Relaxed structures from a DFT study of these cases:
- HfCl4 adsorbed on a full inhibitor layer of 1,3-dimethylimidazol-2-ylidene (bound by IMe → C5H7N2* + ½ H2; 3.4 per nm²) on bare W(110)
- the reaction HfCl4 → HfCl3* + Cl* at a full inhibitor layer of 1,3-dimethylimidazol-2-ylidene (bound by IMe → C5H7N2* + ½ H2; 3.4 per nm²) on bare W(110)
- HfCl4 adsorbed on a full inhibitor layer of 1,3-dimethylimidazol-2-ylidene (bound by IMe → C5H7N2* + ½ H2; 3.4 per nm²), less one molecule per cell, on bare W(110)
- the reaction HfCl4 → HfCl3* + Cl* at a full inhibitor layer of 1,3-dimethylimidazol-2-ylidene (bound by IMe → C5H7N2* + ½ H2; 3.4 per nm²), less one molecule per cell, on bare W(110)

They can include metastable forms and reference structures, such as a clean host or a free molecule. Learned potentials proposed many of the starting structures, and made any amorphous part.

A slab (C20H28N8W84), relaxed in r2SCAN+rVV10 with the first 42 atoms held:
140
Lattice="12.9382 0 0 -5.9863 11.47 0 0 0 25" pbc="T T F"
W 3.862 0.273 6
W 11.586 0.819 6
W 6.373 1.365 6
W 1.159 1.912 6
W 8.883 2.458 6
W 3.669 3.004 6
W -1.545 3.55 6
W 6.179 4.096 6
W 0.965 4.643 6
W 8.69 5.189 6
W 3.476 5.735 6
W -1.738 6.281 6
W 5.986 6.827 6
W 0.772 7.374 6
W 8.497 7.92 6
W 3.283 8.466 6
W -1.931 9.012 6
W 5.793 9.558 6
W 0.579 10.104 6
W -4.635 10.651 6
W 3.09 11.197 6
W 0 0 8.235
W 7.724 0.546 8.235
W 2.51 1.092 8.235
W 10.235 1.639 8.235
W 5.021 2.185 8.235
W -0.193 2.731 8.235
W 7.531 3.277 8.235
W 2.317 3.823 8.235
W 10.042 4.37 8.235
W 4.828 4.916 8.235
W -0.386 5.462 8.235
W 7.338 6.008 8.235
W 2.124 6.554 8.235
W -3.09 7.101 8.235
W 4.635 7.647 8.235
W -0.579 8.193 8.235
W 7.145 8.739 8.235
W 1.931 9.285 8.235
W -3.283 9.832 8.235
W 4.441 10.378 8.235
W -0.772 10.924 8.235
W 1.173 1.916 10.429
W 3.468 5.743 10.45
W -1.733 6.284 10.447
W 5.782 9.567 10.437
W 3.87 0.267 10.488
W 11.595 0.829 10.467
W 6.369 1.363 10.488
W 8.891 2.452 10.456
W 3.675 3.01 10.49
W -1.543 3.559 10.477
W 6.18 4.097 10.486
W 0.974 4.631 10.467
W 8.681 5.184 10.48
W 5.983 6.831 10.489
W 0.76 7.356 10.476
W 8.494 7.925 10.485
W 3.282 8.466 10.467
W -1.938 9.01 10.485
W 0.588 10.097 10.465
W -4.633 10.652 10.487
W 3.087 11.205 10.476
W 7.749 0.501 12.615
W -0.212 2.718 12.632
W 2.302 3.855 12.629
W 10.01 4.345 12.565
W 2.112 6.547 12.607
W 4.638 7.681 12.626
W -0.583 8.136 12.596
W 1.935 9.273 12.629
W 4.457 10.377 12.604
W -5.965 11.461 12.594
W 2.518 1.151 12.705
W 10.261 1.617 12.682
W 5.085 2.173 12.691
W 7.524 3.239 12.691
W 4.831 4.956 12.728
W 7.38 6 12.684
W -3.106 7.102 12.662
W 7.158 8.78 12.732
W -0.756 10.897 12.686
W -0.401 5.443 12.762
W -3.223 9.832 12.754
C 11.624 2.426 14.581
C 6.378 2.728 14.643
C 8.738 6.533 14.611
H 10.633 1.876 14.718
H 5.449 2.06 14.71
H 7.808 5.87 14.676
C -2.15 10.384 14.673
H -1.011 10.453 14.73
C 2.809 1.148 14.844
C -1.033 4.92 14.772
C 5.4 4.986 14.808
C 7.767 8.792 14.799
H 0.502 0.066 15.011
H 1.341 3.411 14.978
H 5.173 7.807 15.023
H -1.252 7.689 15.145
H -0.646 1.828 15.209
H 7.09 2.139 15.227
H 9.433 5.933 15.203
N -1.478 3.71 15.277
H -2.323 9.48 15.27
N 6.074 3.933 15.387
H 2.948 4.036 15.431
H 3.593 7.056 15.405
N 8.431 7.727 15.372
N 3.347 0.049 15.451
H 5.889 10.832 15.524
C 2.13 3.373 15.744
H 0.376 7.229 15.66
C 4.626 7.164 15.745
C 6.946 10.931 15.787
N 2.593 2.016 15.887
N -1.096 5.75 15.878
N 5.268 5.881 15.851
C -0.684 7.133 15.905
N 7.587 9.648 15.869
C -1.798 3.802 16.613
H 1.71 3.724 16.689
C 6.379 4.183 16.701
H 4.653 7.662 16.715
C 8.648 7.916 16.712
H -5.879 11.446 16.742
C 3.502 0.235 16.803
H -0.89 7.541 16.896
C -1.557 5.078 16.992
C 5.882 5.414 16.992
C 8.125 9.131 17.026
C 3.023 1.473 17.084
H 10.773 2.955 17.167
H 6.913 3.474 17.309
H 9.132 7.171 17.321
H -2.061 10.948 17.44
H -1.668 5.566 17.945
H 5.915 5.992 17.899
H 2.953 2.014 18.012
H -4.837 9.672 17.956

A slab (C20Cl4H28HfN8W84), relaxed in r2SCAN+rVV10 with the first 42 atoms held:
145
Lattice="12.9382 0 0 -5.9863 11.47 0 0 0 27.5" pbc="T T F"
W 3.862 0.273 6
W 11.586 0.819 6
W 6.373 1.365 6
W 1.159 1.912 6
W 8.883 2.458 6
W 3.669 3.004 6
W -1.545 3.55 6
W 6.179 4.096 6
W 0.965 4.643 6
W 8.69 5.189 6
W 3.476 5.735 6
W -1.738 6.281 6
W 5.986 6.827 6
W 0.772 7.374 6
W 8.497 7.92 6
W 3.283 8.466 6
W -1.931 9.012 6
W 5.793 9.558 6
W 0.579 10.104 6
W -4.635 10.651 6
W 3.09 11.197 6
W 0 0 8.235
W 7.724 0.546 8.235
W 2.51 1.092 8.235
W 10.235 1.639 8.235
W 5.021 2.185 8.235
W -0.193 2.731 8.235
W 7.531 3.277 8.235
W 2.317 3.823 8.235
W 10.042 4.37 8.235
W 4.828 4.916 8.235
W -0.386 5.462 8.235
W 7.338 6.008 8.235
W 2.124 6.554 8.235
W -3.09 7.101 8.235
W 4.635 7.647 8.235
W -0.579 8.193 8.235
W 7.145 8.739 8.235
W 1.931 9.285 8.235
W -3.283 9.832 8.235
W 4.441 10.378 8.235
W -0.772 10.924 8.235
W 1.158 1.924 10.418
W 3.471 5.747 10.442
W 0.595 10.101 10.448
W 3.868 0.278 10.479
W 11.586 0.817 10.478
W 6.354 1.371 10.457
W 8.884 2.455 10.454
W 3.661 3.009 10.494
W -1.547 3.564 10.497
W 6.178 4.088 10.474
W 0.964 4.637 10.492
W 8.678 5.184 10.474
W -1.738 6.271 10.469
W 5.983 6.842 10.478
W 0.762 7.355 10.48
W 8.496 7.922 10.485
W 3.292 8.474 10.481
W -1.933 9.006 10.475
W 5.789 9.564 10.457
W -4.627 10.657 10.48
W 3.1 11.186 10.469
W 0.053 0.003 12.577
W 7.719 0.527 12.581
W 2.306 3.802 12.609
W 10.012 4.344 12.599
W 2.135 6.576 12.605
W 4.647 7.649 12.624
W -0.622 8.13 12.555
W 2.552 1.131 12.716
W 10.229 1.603 12.69
W 5.076 2.185 12.728
W -0.212 2.705 12.662
W 7.527 3.262 12.662
W 4.837 4.959 12.684
W 7.377 6.014 12.659
W -3.134 7.09 12.665
W 7.186 8.787 12.732
W 1.911 9.287 12.708
W -3.213 9.816 12.685
W 4.483 10.351 12.725
W -0.755 10.907 12.657
W -0.437 5.418 12.889
H 10.61 1.731 14.612
C 11.623 2.329 14.558
C 6.15 2.74 14.626
C 8.46 6.45 14.621
C -1.814 10.332 14.586
H 7.288 2.803 14.689
H 7.556 5.756 14.668
H -2.761 9.694 14.673
C 3.236 1.135 14.776
C -1.393 4.822 14.789
C 5.139 4.965 14.824
Cl 1.319 5.96 14.821
C 7.76 8.818 14.862
H 0.727 0.031 14.992
H 2.935 3.884 15.024
Hf 2.599 11.292 15.02
H 3.662 7.296 15.118
H -1.854 7.518 15.069
H -0.743 1.697 15.243
H 5.995 1.824 15.206
H 9.173 5.85 15.183
H 5.391 7.76 15.168
H -1.104 9.733 15.162
N 3.919 0.072 15.334
N -1.613 3.559 15.288
Cl 4.764 10.329 15.316
N 5.676 3.865 15.422
N 8.162 7.619 15.414
Cl 1.507 9.159 15.371
H 1.385 3.142 15.505
C 4.59 7.221 15.693
N 3.099 1.992 15.85
C 2.434 3.262 15.781
N -1.629 5.625 15.897
N 4.971 5.843 15.858
C -1.462 7.06 15.986
N 7.763 9.658 15.965
C -5.305 11.097 16.01
H -0.41 7.324 16.074
H 6.705 11.391 16.495
H 1.53 0.035 16.562
C 10.975 3.575 16.615
C 4.207 0.276 16.658
H 2.521 3.775 16.738
H 4.436 7.683 16.666
C 5.877 4.056 16.767
H -2.015 7.424 16.849
C 8.336 7.696 16.773
Cl 8.168 1.172 16.983
C 3.695 1.493 16.982
C -1.958 4.873 16.999
C 5.426 5.306 17.047
H 10.726 2.673 17.147
C 8.098 8.981 17.12
H -1.224 11.032 17.242
H 6.32 3.296 17.388
H 8.595 6.832 17.361
H 3.722 2.049 17.903
H -2.155 5.328 17.955
H 5.386 5.858 17.97
H -4.798 9.481 18.072

A slab (C20Cl4H28HfN8W84), relaxed in r2SCAN+rVV10 with the first 42 atoms held:
145
Lattice="12.9382 0 0 -5.9863 11.47 0 0 0 27.5" pbc="T T F"
W 3.862 0.273 6
W 11.586 0.819 6
W 6.373 1.365 6
W 1.159 1.912 6
W 8.883 2.458 6
W 3.669 3.004 6
W -1.545 3.55 6
W 6.179 4.096 6
W 0.965 4.643 6
W 8.69 5.189 6
W 3.476 5.735 6
W -1.738 6.281 6
W 5.986 6.827 6
W 0.772 7.374 6
W 8.497 7.92 6
W 3.283 8.466 6
W -1.931 9.012 6
W 5.793 9.558 6
W 0.579 10.104 6
W -4.635 10.651 6
W 3.09 11.197 6
W 0 0 8.235
W 7.724 0.546 8.235
W 2.51 1.092 8.235
W 10.235 1.639 8.235
W 5.021 2.185 8.235
W -0.193 2.731 8.235
W 7.531 3.277 8.235
W 2.317 3.823 8.235
W 10.042 4.37 8.235
W 4.828 4.916 8.235
W -0.386 5.462 8.235
W 7.338 6.008 8.235
W 2.124 6.554 8.235
W -3.09 7.101 8.235
W 4.635 7.647 8.235
W -0.579 8.193 8.235
W 7.145 8.739 8.235
W 1.931 9.285 8.235
W -3.283 9.832 8.235
W 4.441 10.378 8.235
W -0.772 10.924 8.235
W 1.157 1.925 10.419
W 3.47 5.747 10.438
W 0.595 10.105 10.446
W 3.869 0.28 10.478
W 11.586 0.816 10.478
W 6.354 1.372 10.456
W 8.885 2.456 10.451
W 3.661 3.009 10.494
W -1.545 3.563 10.495
W 6.177 4.091 10.474
W 0.964 4.638 10.493
W 8.676 5.184 10.478
W -1.739 6.27 10.467
W 5.983 6.841 10.48
W 0.763 7.354 10.479
W 8.492 7.917 10.487
W 3.291 8.475 10.479
W -1.934 9.008 10.473
W 5.791 9.562 10.459
W -4.627 10.657 10.481
W 3.101 11.185 10.468
W 0.053 0.002 12.579
W 7.722 0.526 12.583
W 2.308 3.804 12.607
W 10.013 4.348 12.592
W 2.138 6.576 12.609
W -3.106 7.102 12.637
W 4.647 7.649 12.618
W -0.611 8.142 12.551
W 2.548 1.132 12.714
W 10.227 1.601 12.685
W 5.078 2.191 12.727
W -0.219 2.711 12.666
W 7.532 3.27 12.653
W 4.842 4.961 12.684
W 7.366 6.019 12.715
W 7.19 8.789 12.745
W 1.907 9.284 12.706
W -3.206 9.823 12.684
W 4.483 10.35 12.725
W -0.753 10.912 12.659
W -0.437 5.419 12.902
H 10.608 1.713 14.616
C 11.593 2.345 14.556
C 6.179 2.758 14.614
C 8.352 6.466 14.641
H 9.481 6.575 14.635
C -1.826 10.348 14.589
H 7.317 2.782 14.674
H -2.778 9.71 14.676
C 3.233 1.155 14.772
C -1.422 4.835 14.8
C 5.221 5.007 14.81
Cl 1.275 5.99 14.822
H 5.215 7.734 14.929
C 7.632 8.8 14.914
H 0.732 0.005 15.016
H 2.969 3.913 15
Hf 2.57 11.271 15.026
H -1.419 7.5 15.064
H -0.746 1.742 15.245
H 5.998 1.847 15.195
H 8.252 5.54 15.225
H -1.121 9.747 15.168
N 3.913 0.091 15.332
N -1.69 3.573 15.272
Cl 4.752 10.359 15.324
N 5.74 3.897 15.408
H 3.546 7.291 15.449
Cl 1.472 9.148 15.368
H 1.409 3.195 15.492
N 7.911 7.578 15.471
C 4.603 7.238 15.708
N 3.107 2.022 15.839
C 2.46 3.301 15.762
N 5.054 5.88 15.85
N -1.694 5.629 15.907
N 7.663 9.641 16.008
C -5.314 11.086 16.039
C -1.449 7.049 16.061
H 6.718 11.441 16.527
C 10.818 3.58 16.577
H -0.496 7.224 16.56
H -2.266 7.495 16.632
H 4.786 7.776 16.637
H -4.439 11.448 16.581
C 4.209 0.303 16.654
H 2.558 3.819 16.716
C 5.921 4.073 16.757
C 8.08 7.645 16.832
Cl 8.092 1.112 17.005
C 3.707 1.526 16.971
C -2.111 4.873 16.976
C 5.477 5.326 17.041
H 10.522 2.677 17.083
C 7.916 8.944 17.174
H -1.224 11.06 17.24
H 6.351 3.305 17.378
H 8.284 6.769 17.423
H 3.744 2.088 17.888
H -2.352 5.325 17.923
H 5.428 5.87 17.968
H 7.947 9.439 18.13

A slab (C20H28N8W84), relaxed in r2SCAN+rVV10 with the first 42 atoms held:
140
Lattice="12.9382 0 0 -5.9863 11.47 0 0 0 25" pbc="T T F"
W 3.862 0.273 6
W 11.586 0.819 6
W 6.373 1.365 6
W 1.159 1.912 6
W 8.883 2.458 6
W 3.669 3.004 6
W -1.545 3.55 6
W 6.179 4.096 6
W 0.965 4.643 6
W 8.69 5.189 6
W 3.476 5.735 6
W -1.738 6.281 6
W 5.986 6.827 6
W 0.772 7.374 6
W 8.497 7.92 6
W 3.283 8.466 6
W -1.931 9.012 6
W 5.793 9.558 6
W 0.579 10.104 6
W -4.635 10.651 6
W 3.09 11.197 6
W 0 0 8.235
W 7.724 0.546 8.235
W 2.51 1.092 8.235
W 10.235 1.639 8.235
W 5.021 2.185 8.235
W -0.193 2.731 8.235
W 7.531 3.277 8.235
W 2.317 3.823 8.235
W 10.042 4.37 8.235
W 4.828 4.916 8.235
W -0.386 5.462 8.235
W 7.338 6.008 8.235
W 2.124 6.554 8.235
W -3.09 7.101 8.235
W 4.635 7.647 8.235
W -0.579 8.193 8.235
W 7.145 8.739 8.235
W 1.931 9.285 8.235
W -3.283 9.832 8.235
W 4.441 10.378 8.235
W -0.772 10.924 8.235
W 1.168 1.92 10.428
W 3.467 5.742 10.446
W 5.789 9.567 10.442
W 3.872 0.278 10.484
W 11.594 0.829 10.467
W 6.367 1.358 10.49
W 8.886 2.45 10.459
W 3.672 3.008 10.491
W -1.545 3.558 10.478
W 6.175 4.091 10.489
W 0.97 4.634 10.469
W 8.675 5.184 10.485
W -1.74 6.285 10.455
W 5.983 6.832 10.485
W 0.759 7.358 10.475
W 8.493 7.92 10.489
W 3.285 8.465 10.464
W -1.934 9.013 10.481
W 0.596 10.099 10.456
W -4.629 10.655 10.487
W 3.091 11.203 10.472
W 7.755 0.493 12.609
W -0.204 2.719 12.638
W 2.303 3.859 12.622
W 10.017 4.357 12.566
W 2.113 6.55 12.602
W 4.638 7.678 12.616
W -0.582 8.138 12.599
W 1.929 9.277 12.622
W 4.456 10.378 12.606
W -5.959 11.46 12.596
W 2.532 1.144 12.701
W 10.27 1.607 12.675
W 5.083 2.186 12.749
W 7.543 3.249 12.662
W 4.838 4.976 12.724
W 7.381 6.011 12.735
W -3.103 7.113 12.653
W 7.146 8.791 12.75
W -3.213 9.828 12.698
W -0.749 10.897 12.694
W -0.41 5.445 12.772
C 11.581 2.423 14.566
C 6.224 2.716 14.647
C -1.897 10.443 14.634
H 10.624 1.821 14.716
H 7.367 2.747 14.684
C 8.461 6.475 14.654
H -3.344 6.632 14.657
H -2.828 9.771 14.711
C 3.121 1.238 14.772
C -1.11 4.916 14.767
C 5.238 4.968 14.842
C 7.437 8.695 14.887
H 2.849 4.035 14.977
H 5.02 7.749 15.069
H 0.502 -0.001 15.198
H 6.049 1.805 15.233
H -0.654 1.863 15.193
N -1.587 3.704 15.241
H 8.392 5.549 15.239
H -1.179 9.877 15.231
H -1.421 7.733 15.276
N 3.781 0.183 15.367
H 1.267 3.308 15.386
N 5.781 3.862 15.436
H 5.764 10.93 15.417
H 3.41 7.084 15.451
N 7.946 7.568 15.469
H 0.23 7.212 15.624
C 2.305 3.405 15.71
N 2.941 2.12 15.823
C 4.448 7.138 15.79
C 6.769 10.896 15.849
N -1.237 5.741 15.873
N 5.031 5.826 15.896
C -0.809 7.118 15.948
N 7.236 9.538 15.953
C 10.939 3.794 16.553
C 3.997 0.403 16.703
H 2.351 3.917 16.672
C 5.935 4.03 16.789
H 4.503 7.633 16.761
C 8.093 7.71 16.827
H 6.767 11.347 16.842
C -1.781 5.069 16.948
C 3.478 1.626 16.989
H -0.925 7.464 16.976
H 10.532 2.948 17.078
C 5.454 5.265 17.085
C 7.64 8.952 17.138
H -1.484 11.155 17.327
H 6.358 3.264 17.416
H 8.478 6.917 17.444
H 3.463 2.19 17.905
H -1.959 5.558 17.89
H 5.381 5.793 18.02
H 7.561 9.463 18.082

A slab (C20Cl4H28HfN8W84), relaxed in r2SCAN+rVV10 with the first 42 atoms held:
145
Lattice="12.9382 0 0 -5.9863 11.47 0 0 0 27.5" pbc="T T F"
W 3.862 0.273 6
W 11.586 0.819 6
W 6.373 1.365 6
W 1.159 1.912 6
W 8.883 2.458 6
W 3.669 3.004 6
W -1.545 3.55 6
W 6.179 4.096 6
W 0.965 4.643 6
W 8.69 5.189 6
W 3.476 5.735 6
W -1.738 6.281 6
W 5.986 6.827 6
W 0.772 7.374 6
W 8.497 7.92 6
W 3.283 8.466 6
W -1.931 9.012 6
W 5.793 9.558 6
W 0.579 10.104 6
W -4.635 10.651 6
W 3.09 11.197 6
W 0 0 8.235
W 7.724 0.546 8.235
W 2.51 1.092 8.235
W 10.235 1.639 8.235
W 5.021 2.185 8.235
W -0.193 2.731 8.235
W 7.531 3.277 8.235
W 2.317 3.823 8.235
W 10.042 4.37 8.235
W 4.828 4.916 8.235
W -0.386 5.462 8.235
W 7.338 6.008 8.235
W 2.124 6.554 8.235
W -3.09 7.101 8.235
W 4.635 7.647 8.235
W -0.579 8.193 8.235
W 7.145 8.739 8.235
W 1.931 9.285 8.235
W -3.283 9.832 8.235
W 4.441 10.378 8.235
W -0.772 10.924 8.235
W 1.172 1.917 10.43
W 3.468 5.744 10.45
W -1.733 6.283 10.448
W 5.781 9.568 10.438
W 3.871 0.265 10.488
W 11.596 0.831 10.466
W 6.369 1.362 10.486
W 8.891 2.453 10.455
W 3.675 3.01 10.489
W -1.543 3.559 10.48
W 6.18 4.097 10.487
W 0.974 4.631 10.467
W 8.68 5.184 10.482
W 5.981 6.832 10.49
W 0.761 7.358 10.477
W 8.494 7.924 10.485
W 3.28 8.467 10.471
W -1.938 9.009 10.484
W 0.588 10.095 10.467
W -4.632 10.653 10.486
W 3.087 11.204 10.474
W 7.749 0.511 12.603
W -0.212 2.718 12.638
W 2.306 3.854 12.627
W 10.01 4.345 12.568
W 2.113 6.541 12.603
W 4.641 7.678 12.63
W -0.588 8.133 12.593
W 4.466 10.378 12.596
W -5.96 11.464 12.596
W 2.521 1.151 12.703
W 10.26 1.616 12.678
W 5.088 2.171 12.689
W 7.522 3.243 12.694
W 4.832 4.956 12.728
W 7.38 6 12.688
W -3.107 7.1 12.661
W 7.157 8.779 12.725
W 1.934 9.274 12.652
W -0.761 10.9 12.678
W -0.4 5.442 12.763
W -3.223 9.831 12.757
C 11.598 2.424 14.576
C 6.372 2.72 14.645
C 8.732 6.534 14.613
H 10.61 1.865 14.711
H 5.454 2.037 14.709
H 7.802 5.873 14.684
C -2.15 10.385 14.673
H -1.009 10.479 14.716
C 2.828 1.159 14.837
C -1.055 4.915 14.765
C 5.389 4.975 14.811
C 7.791 8.805 14.783
H 0.57 0.079 14.961
H 5.149 7.79 15.038
H -1.186 7.69 15.137
H -0.679 1.831 15.218
H 7.092 2.139 15.228
H 1.203 3.413 15.189
H 2.89 3.98 15.164
H 9.429 5.936 15.205
N -1.52 3.71 15.263
H -2.295 9.485 15.282
N 3.338 0.048 15.449
N 6.051 3.917 15.394
H 3.565 7.036 15.407
N 8.434 7.734 15.367
H 5.941 10.877 15.478
C 2.153 3.385 15.73
H 0.41 7.165 15.693
Cl 1.961 9.63 15.68
C 6.998 10.963 15.741
C 4.597 7.143 15.752
N 7.614 9.671 15.844
N 2.615 2.028 15.878
N -1.116 5.744 15.872
N 5.237 5.86 15.858
C -0.658 7.111 15.91
C -1.852 3.804 16.598
H 0.16 0.018 16.69
H 2.024 3.835 16.715
C 6.319 4.149 16.72
H 4.616 7.632 16.727
C 8.634 7.925 16.71
C 3.465 0.224 16.804
H -0.872 7.526 16.896
C -1.596 5.076 16.98
C 5.815 5.377 17.012
C 8.125 9.15 17.011
C 3.007 1.471 17.081
H 10.706 2.96 17.147
H 6.824 3.426 17.337
H 9.095 7.176 17.331
H -2.121 10.93 17.447
Cl 10.274 0.222 17.823
Hf 2.354 10.407 17.803
H -1.7 5.562 17.936
H 5.815 5.942 17.928
H -4.847 9.695 17.939
H 2.932 2.009 18.01
Cl 6.552 0.241 18.497
Cl 2.62 8.589 19.219

A slab (C20Cl4H28HfN8W84), relaxed in r2SCAN+rVV10 with the first 42 atoms held:
145
Lattice="12.9382 0 0 -5.9863 11.47 0 0 0 27.5" pbc="T T F"
W 3.862 0.273 6
W 11.586 0.819 6
W 6.373 1.365 6
W 1.159 1.912 6
W 8.883 2.458 6
W 3.669 3.004 6
W -1.545 3.55 6
W 6.179 4.096 6
W 0.965 4.643 6
W 8.69 5.189 6
W 3.476 5.735 6
W -1.738 6.281 6
W 5.986 6.827 6
W 0.772 7.374 6
W 8.497 7.92 6
W 3.283 8.466 6
W -1.931 9.012 6
W 5.793 9.558 6
W 0.579 10.104 6
W -4.635 10.651 6
W 3.09 11.197 6
W 0 0 8.235
W 7.724 0.546 8.235
W 2.51 1.092 8.235
W 10.235 1.639 8.235
W 5.021 2.185 8.235
W -0.193 2.731 8.235
W 7.531 3.277 8.235
W 2.317 3.823 8.235
W 10.042 4.37 8.235
W 4.828 4.916 8.235
W -0.386 5.462 8.235
W 7.338 6.008 8.235
W 2.124 6.554 8.235
W -3.09 7.101 8.235
W 4.635 7.647 8.235
W -0.579 8.193 8.235
W 7.145 8.739 8.235
W 1.931 9.285 8.235
W -3.283 9.832 8.235
W 4.441 10.378 8.235
W -0.772 10.924 8.235
W 1.17 1.919 10.429
W 3.468 5.744 10.447
W 5.786 9.568 10.441
W 3.871 0.27 10.486
W 11.594 0.832 10.465
W 6.366 1.359 10.486
W 8.886 2.453 10.457
W 3.673 3.008 10.488
W -1.543 3.558 10.479
W 6.177 4.094 10.488
W 0.971 4.632 10.466
W 8.675 5.185 10.486
W -1.739 6.285 10.451
W 5.982 6.834 10.491
W 0.763 7.36 10.476
W 8.491 7.922 10.488
W 3.281 8.467 10.469
W -1.94 9.009 10.481
W 0.588 10.097 10.466
W -4.631 10.655 10.486
W 3.09 11.2 10.472
W 7.753 0.513 12.597
W -0.207 2.718 12.641
W 2.308 3.853 12.62
W 10.017 4.352 12.565
W 2.115 6.538 12.597
W -3.092 7.118 12.643
W 4.645 7.676 12.621
W -0.585 8.134 12.589
W 4.474 10.382 12.594
W -5.954 11.464 12.594
W 2.53 1.154 12.711
W 10.266 1.61 12.679
W 5.092 2.189 12.733
W 7.545 3.255 12.665
W 4.841 4.973 12.72
W 7.391 6.015 12.737
W 7.157 8.794 12.745
W 1.936 9.272 12.672
W -3.21 9.843 12.744
W -0.75 10.913 12.666
W -0.406 5.44 12.765
C 11.589 2.425 14.574
C 6.2 2.709 14.641
C 8.517 6.497 14.642
H -3.286 6.623 14.649
H 10.612 1.849 14.716
H 7.341 2.724 14.691
C -2.121 10.382 14.657
H -0.977 10.439 14.695
C 2.891 1.168 14.839
C -1.068 4.915 14.769
C 5.249 4.966 14.834
C 7.5 8.722 14.876
H 2.845 3.949 15.045
H 5.063 7.752 15.048
H 0.445 0.008 15.153
H -0.669 1.844 15.206
H 6.007 1.793 15.215
H 8.424 5.572 15.226
H -1.101 7.71 15.178
N -1.544 3.71 15.258
H -2.296 9.478 15.252
N 3.402 0.052 15.441
H 1.182 3.407 15.399
N 5.759 3.849 15.434
H 3.446 7.072 15.394
Cl 2.013 9.496 15.407
N 8.022 7.6 15.455
H 5.74 10.898 15.472
H 0.45 7.085 15.743
C 2.213 3.387 15.758
C 4.474 7.139 15.758
C 6.768 10.897 15.85
N 2.701 2.037 15.885
N -1.147 5.743 15.875
N 5.051 5.829 15.88
C -0.623 7.086 15.945
N 7.284 9.558 15.944
C -1.904 3.806 16.586
H 2.28 3.886 16.726
H 4.505 7.636 16.727
C 3.541 0.219 16.797
C 5.888 4.011 16.791
C 8.15 7.734 16.816
H 6.809 11.364 16.835
H -0.827 7.494 16.935
C -1.655 5.078 16.971
Cl 8.394 1.289 17.088
C 3.096 1.47 17.081
H 10.638 2.965 17.127
C 5.435 5.259 17.078
C 7.678 8.967 17.13
H 6.283 3.237 17.426
H 8.544 6.945 17.434
H -2.051 10.916 17.435
Hf 2.24 10.478 17.469
H -1.786 5.568 17.922
H 3.026 2.002 18.014
H 5.356 5.791 18.011
H 7.576 9.47 18.076
Cl 4.173 9.738 18.537
Cl 0.357 9.95 18.739
